Relaxed crystal structures

Al2(NH)(NH2)N (P21), relaxed in r2SCAN:
{"group": "P2_1", "cell": {"a": 3.133, "b": 5.037, "c": 9.201, "beta": 96.04}, "sites": [["Al", "2a", 0.0277, 0, 0.0939], ["Al", "2a", 0.5653, 0.4905, 0.2005], ["N", "2a", 0.0335, 0.3747, 0.0998], ["N", "2a", 0.5552, 0.8705, 0.1853], ["N", "2a", 0.6475, 0.379, 0.391], ["H", "2a", 0.5841, 0.9465, 0.2893], ["H", "2a", 0.5586, 0.5089, 0.4671], ["H", "2a", 0.9548, 0.3249, 0.4242]]}

Al3(NH)(NH2)N2 (P21), relaxed in r2SCAN:
{"group": "P2_1", "cell": {"a": 3.125, "b": 5.017, "c": 11.858, "beta": 92.88}, "sites": [["Al", "2a", 0.7567, 0.497, 0.039], ["Al", "2a", 0.7866, 0.0023, 0.1866], ["Al", "2a", 0.2981, 0.4925, 0.268], ["N", "2a", 0.7578, 0.8775, 0.0366], ["N", "2a", 0.784, 0.3776, 0.1899], ["N", "2a", 0.3008, 0.8732, 0.2572], ["N", "2a", 0.3031, 0.3796, 0.4151], ["H", "2a", 0.3195, 0.9499, 0.3375], ["H", "2a", 0.4263, 0.5102, 0.474], ["H", "2a", 0.01, 0.3253, 0.4407]]}

Al35N36H3 (P3m1), relaxed in r2SCAN:
{"group": "P3m1", "cell": {"a": 9.344, "c": 9.963}, "sites": [["Al", "6e", 0.3381, 0.0015, 0], ["Al", "1b", "1/3", "2/3", -0.0017], ["Al", "1c", "2/3", "1/3", -0.0015], ["Al", "1a", 0, 0, 0.4941], ["Al", "6e", 0.3335, -0.0001, 0.4977], ["Al", "1b", "1/3", "2/3", 0.4982], ["Al", "1c", "2/3", "1/3", 0.4981], ["Al", "3d", 0.109, 0.891, 0.2478], ["Al", "3d", 0.4443, 0.5557, 0.2489], ["Al", "3d", 0.778, 0.222, 0.2485], ["Al", "3d", 0.111, 0.889, 0.744], ["Al", "3d", 0.4445, 0.5555, 0.7475], ["Al", "3d", 0.7778, 0.2222, 0.7477], ["N", "1a", 0, 0, 0.1968], ["N", "6e", 0.3337, -0.0001, 0.1894], ["N", "1b", "1/3", "2/3", 0.189], ["N", "1c", "2/3", "1/3", 0.189], ["N", "1a", 0, 0, 0.6885], ["N", "6e", 0.3339, 0.0004, 0.6887], ["N", "1b", "1/3", "2/3", 0.6892], ["N", "1c", "2/3", "1/3", 0.6893], ["N", "3d", 0.1121, 0.8879, 0.4406], ["N", "3d", 0.4443, 0.5557, 0.4393], ["N", "3d", 0.7777, 0.2223, 0.4392], ["N", "3d", 0.119, 0.881, 0.9352], ["N", "3d", 0.4443, 0.5557, 0.9385], ["N", "3d", 0.7778, 0.2222, 0.9391], ["H", "3d", 0.0634, 0.9366, 0.9833]]}

Al4N5H3 (P3), relaxed in r2SCAN:
{"group": "P3", "cell": {"a": 6.24, "c": 13.294}, "sites": [["Al", "1b", "1/3", "2/3", 0.0456], ["Al", "3d", 0.8384, 0.1605, 0.0438], ["Al", "1a", 0, 0, 0.2286], ["Al", "3d", 0.5006, 0.0014, 0.2323], ["Al", "1b", "1/3", "2/3", 0.4198], ["Al", "3d", 0.8335, 0.167, 0.4179], ["Al", "1a", 0, 0, 0.599], ["Al", "3d", 0.5002, -0.0003, 0.6063], ["N", "1a", 0, 0, 0.0062], ["N", "3d", 0.4995, 0.0002, 0.0025], ["N", "1b", "1/3", "2/3", 0.1866], ["N", "3d", 0.8315, 0.168, 0.1874], ["N", "1a", 0, 0, 0.3734], ["N", "3d", 0.4997, -0.0009, 0.3746], ["N", "1b", "1/3", "2/3", 0.5626], ["N", "3d", 0.8338, 0.1679, 0.5608], ["N", "1a", 0, 0, 0.746], ["N", "3d", 0.5006, -0.0018, 0.7484], ["H", "3d", 0.4932, -0.0019, 0.9253], ["H", "3d", 0.1535, -0.0004, 0.7732], ["H", "3d", 0.6586, 0.1462, 0.7744], ["H", "3d", 0.516, 0.8515, 0.7723]]}

Al14Si3N18 (P3m1), relaxed in r2SCAN:
{"group": "P3m1", "cell": {"a": 9.212, "c": 4.983}, "sites": [["Al", "6e", 0.3266, -0.002, 0], ["Al", "1b", "1/3", "2/3", 0.0066], ["Al", "1c", "2/3", "1/3", 0.0032], ["Si", "3d", 0.1086, 0.8914, 0.5185], ["Al", "3d", 0.4437, 0.5563, 0.5137], ["Al", "3d", 0.7797, 0.2203, 0.5082], ["N", "1a", 0, 0, 0.4303], ["N", "6e", 0.3202, -0.005, 0.3865], ["N", "1b", "1/3", "2/3", 0.3898], ["N", "1c", "2/3", "1/3", 0.3864], ["N", "3d", 0.1218, 0.8782, 0.8526], ["N", "3d", 0.446, 0.554, 0.8926], ["N", "3d", 0.7778, 0.2222, 0.8859]]}

GaAl8N9 (P3m1), relaxed in r2SCAN:
{"group": "P3m1", "cell": {"a": 9.344, "c": 10.01}, "sites": [["Ga", "1a", 0, 0, 0.9977], ["Ga", "3d", 0.1124, 0.8876, 0.2522], ["Al", "6e", 0.3346, 0.0003, -0.0009], ["Al", "1b", "1/3", "2/3", -0.0002], ["Al", "1c", "2/3", "1/3", 0], ["Al", "1a", 0, 0, 0.5039], ["Al", "6e", 0.3346, 0.0006, 0.5014], ["Al", "1b", "1/3", "2/3", 0.5], ["Al", "1c", "2/3", "1/3", 0.4999], ["Al", "3d", 0.4444, 0.5556, 0.2501], ["Al", "3d", 0.7771, 0.2229, 0.2501], ["Al", "3d", 0.1117, 0.8883, 0.7493], ["Al", "3d", 0.4443, 0.5557, 0.7502], ["Al", "3d", 0.7775, 0.2225, 0.7501], ["N", "1a", 0, 0, 0.1912], ["N", "6e", 0.3386, 0.0027, 0.1889], ["N", "1b", "1/3", "2/3", 0.1907], ["N", "1c", "2/3", "1/3", 0.1903], ["N", "1a", 0, 0, 0.6933], ["N", "6e", 0.3343, 0.0005, 0.6909], ["N", "1b", "1/3", "2/3", 0.6902], ["N", "1c", "2/3", "1/3", 0.6901], ["N", "3d", 0.1113, 0.8887, 0.4474], ["N", "3d", 0.4445, 0.5555, 0.4405], ["N", "3d", 0.7778, 0.2222, 0.4405], ["N", "3d", 0.1142, 0.8858, 0.9386], ["N", "3d", 0.4442, 0.5558, 0.9399], ["N", "3d", 0.7776, 0.2224, 0.94]]}

Al34(NH)4(NH2)N31 (Cm), relaxed in r2SCAN:
{"group": "Cm", "cell": {"a": 16.232, "b": 9.362, "c": 9.962, "beta": 90.05}, "sites": [["Al", "2a", 0.0556, 0.5, 0], ["Al", "2a", 0.2249, 0, -0.0001], ["Al", "4b", 0.2223, 0.3363, -0.0015], ["Al", "4b", 0.3853, 0.1659, -0.0014], ["Al", "2a", 0.3821, 0.5, 0.0006], ["Al", "4b", 0.0542, 0.1669, 0.4916], ["Al", "2a", 0.054, 0.5, 0.4956], ["Al", "2a", 0.2211, 0, 0.4953], ["Al", "4b", 0.2209, 0.3333, 0.4958], ["Al", "4b", 0.3875, 0.1665, 0.496], ["Al", "2a", 0.3873, 0.5, 0.4954], ["Al", "2a", 0.0009, 0, 0.245], ["Al", "4b", -0.0005, 0.33, 0.2465], ["Al", "4b", 0.1627, 0.1664, 0.2459], ["Al", "2a", 0.1649, 0.5, 0.2471], ["Al", "2a", 0.332, 0, 0.2479], ["Al", "4b", 0.332, 0.333, 0.2476], ["Al", "2a", -0.0012, 0, 0.737], ["Al", "4b", -0.0011, 0.333, 0.7418], ["Al", "4b", 0.1654, 0.1665, 0.7418], ["Al", "2a", 0.1653, 0.5, 0.7454], ["Al", "2a", 0.3321, 0, 0.7449], ["Al", "4b", 0.3319, 0.3334, 0.7452], ["N", "4b", 0.0538, 0.167, 0.1948], ["N", "2a", 0.054, 0.5, 0.1881], ["N", "2a", 0.2212, 0, 0.188], ["N", "4b", 0.2209, 0.3335, 0.1877], ["N", "4b", 0.3872, 0.1664, 0.1878], ["N", "2a", 0.3869, 0.5, 0.1883], ["N", "4b", 0.0545, 0.167, 0.6866], ["N", "2a", 0.0545, 0.5, 0.687], ["N", "2a", 0.2213, 0, 0.6864], ["N", "4b", 0.221, 0.3338, 0.6873], ["N", "4b", 0.3874, 0.1668, 0.6873], ["N", "2a", 0.387, 0.5, 0.6868], ["N", "2a", -0.0023, 0, 0.4406], ["N", "4b", -0.002, 0.3347, 0.4392], ["N", "4b", 0.1662, 0.1668, 0.4387], ["N", "2a", 0.1652, 0.5, 0.4377], ["N", "2a", 0.332, 0, 0.438], ["N", "4b", 0.3318, 0.3332, 0.4379], ["N", "2a", 0.9914, 0, 0.9309], ["N", "4b", 0.9947, 0.3436, 0.9335], ["N", "4b", 0.1735, 0.1664, 0.9334], ["N", "2a", 0.1652, 0.5, 0.9374], ["N", "2a", 0.3327, 0, 0.9361], ["N", "4b", 0.3319, 0.3332, 0.937], ["H", "4b", 0.019, 0.0829, 0.9794], ["H", "4b", 0.0231, 0.2624, 0.9835], ["H", "4b", 0.1186, 0.1644, 0.9832]]}

Al35O3N33 (P3m1), relaxed in r2SCAN:
{"group": "P3m1", "cell": {"a": 9.322, "c": 9.928}, "sites": [["Al", "6e", 0.3331, -0.001, 0], ["Al", "1b", "1/3", "2/3", -0.0003], ["Al", "1c", "2/3", "1/3", -0.001], ["Al", "1a", 0, 0, 0.4949], ["Al", "6e", 0.3336, -0.0002, 0.4999], ["Al", "1b", "1/3", "2/3", 0.499], ["Al", "1c", "2/3", "1/3", 0.4983], ["Al", "3d", 0.1085, 0.8915, 0.2507], ["Al", "3d", 0.4443, 0.5557, 0.249], ["Al", "3d", 0.7786, 0.2214, 0.2484], ["Al", "3d", 0.1116, 0.8884, 0.7478], ["Al", "3d", 0.4444, 0.5556, 0.7503], ["Al", "3d", 0.7778, 0.2222, 0.7487], ["N", "1a", 0, 0, 0.209], ["N", "6e", 0.3318, -0.0013, 0.1892], ["N", "1b", "1/3", "2/3", 0.1905], ["N", "1c", "2/3", "1/3", 0.1896], ["N", "1a", 0, 0, 0.6951], ["N", "6e", 0.3339, 0.0005, 0.6914], ["N", "1b", "1/3", "2/3", 0.6908], ["N", "1c", "2/3", "1/3", 0.6906], ["N", "3d", 0.1127, 0.8873, 0.4445], ["N", "3d", 0.4446, 0.5554, 0.4404], ["N", "3d", 0.7779, 0.2221, 0.44], ["O", "3d", 0.1264, 0.8736, 0.9305], ["N", "3d", 0.4447, 0.5553, 0.9411], ["N", "3d", 0.7795, 0.2205, 0.9401]]}
